Crystal record: LuZn3PAs2 (P-6m2)

This crystal was derived from YZn3PAs2 (P-6m2; itself a randomly generated crystal) by replacing Y by Lu.

Method
VASP relaxed the cell in LDA, with PBE PAW potentials (P, Zn, As, Lu), a 500 eV cutoff, Gaussian smearing of 0.02 eV, at least 30 steps in each loop of a response to a field. That geometry also served for the hybrid PBE0@PBE (GPAW) and PBE (GPAW). A copy was also relaxed with the machine-learned potential PET-MAD-S 1.6.

Computing times, on virtual CPUs of a shared server
Method | k-points | One run
LDA (VASP) | 11×11×4 | not given
PBE (GPAW) | 11×11×4 | 8.9 min on 2 CPUs
PBE0@PBE (GPAW) | 6×6×2 | 4.4 min on 4 CPUs
PET-MAD-S 1.6 | n/a | under 1 s on 1 CPU
One run is the wall time to compute the 7-atom cell from scratch, at fixed geometry with those k-points, plus any analysis of its bands, orbitals and charges, which differs between methods.

A machine-learned potential finds that this structure, once disturbed, distorts and gains at least 10 meV per atom. The formation energy's elemental references include orthorhombic P.

Structure
The crystal is hexagonal (P-6m2). Its primitive cell in fractional coordinates:
a, b, c = 4.335, 4.335, 10.243 Å; α, β, γ = 90°, 90°, 120°
P 0 0 0
Zn 0 0 0.2353
Zn 0.6667 0.3333 0.5
Zn 0 0 0.7647
As 0.6667 0.3333 0.7212
As 0.6667 0.3333 0.2788
Lu 0.6667 0.3333 0

Lu has 2 As at 2.86 and 3 P at 2.50 Å.

Stability
At 0 K, PET-MAD-S 1.6 finds it unstable against strain.

Properties
Band gap (eV): LDA gives 0.62, PBE0@PBE gives 2.14, PBE gives 0.77
Formation energy (eV/atom): LDA gives −0.281, PET-MAD-S 1.6 gives −0.496
Volume per atom (Å³): LDA gives 23.82, PET-MAD-S 1.6 gives 24.77
Harmonic-mean electron mass (m_e): LDA gives 0.094

In LDA the gap is indirect; the valence edge is mainly As p; the conduction edge is mainly Zn s and As s.